Relaxed crystal structures

LaRu2Si2 (I4/mmm), no spin, relaxed in r2SCAN:
{"group": "I4/mmm", "cell": {"a": 4.228, "c": 10.001}, "sites": [["La", "2a", 0, 0, 0], ["Ru", "4d", 0, 0.5, 0.25], ["Si", "4e", 0, 0, 0.3583]]}

YRu2Si2 (I4/mmm), no spin, relaxed in r2SCAN:
{"group": "I4/mmm", "cell": {"a": 4.166, "c": 9.534}, "sites": [["Y", "2a", 0, 0, 0], ["Ru", "4d", 0, 0.5, 0.25], ["Si", "4e", 0, 0, 0.367]]}

LaRuSi2 (Cmcm), no spin, relaxed in r2SCAN:
{"group": "Cmcm", "cell": {"a": 4.381, "b": 17.11, "c": 4.145}, "sites": [["La", "4c", 0, 0.1057, 0.25], ["Ru", "4c", 0, 0.3199, 0.25], ["Si", "4c", 0, 0.4597, 0.25], ["Si", "4c", 0, 0.7513, 0.25]]}
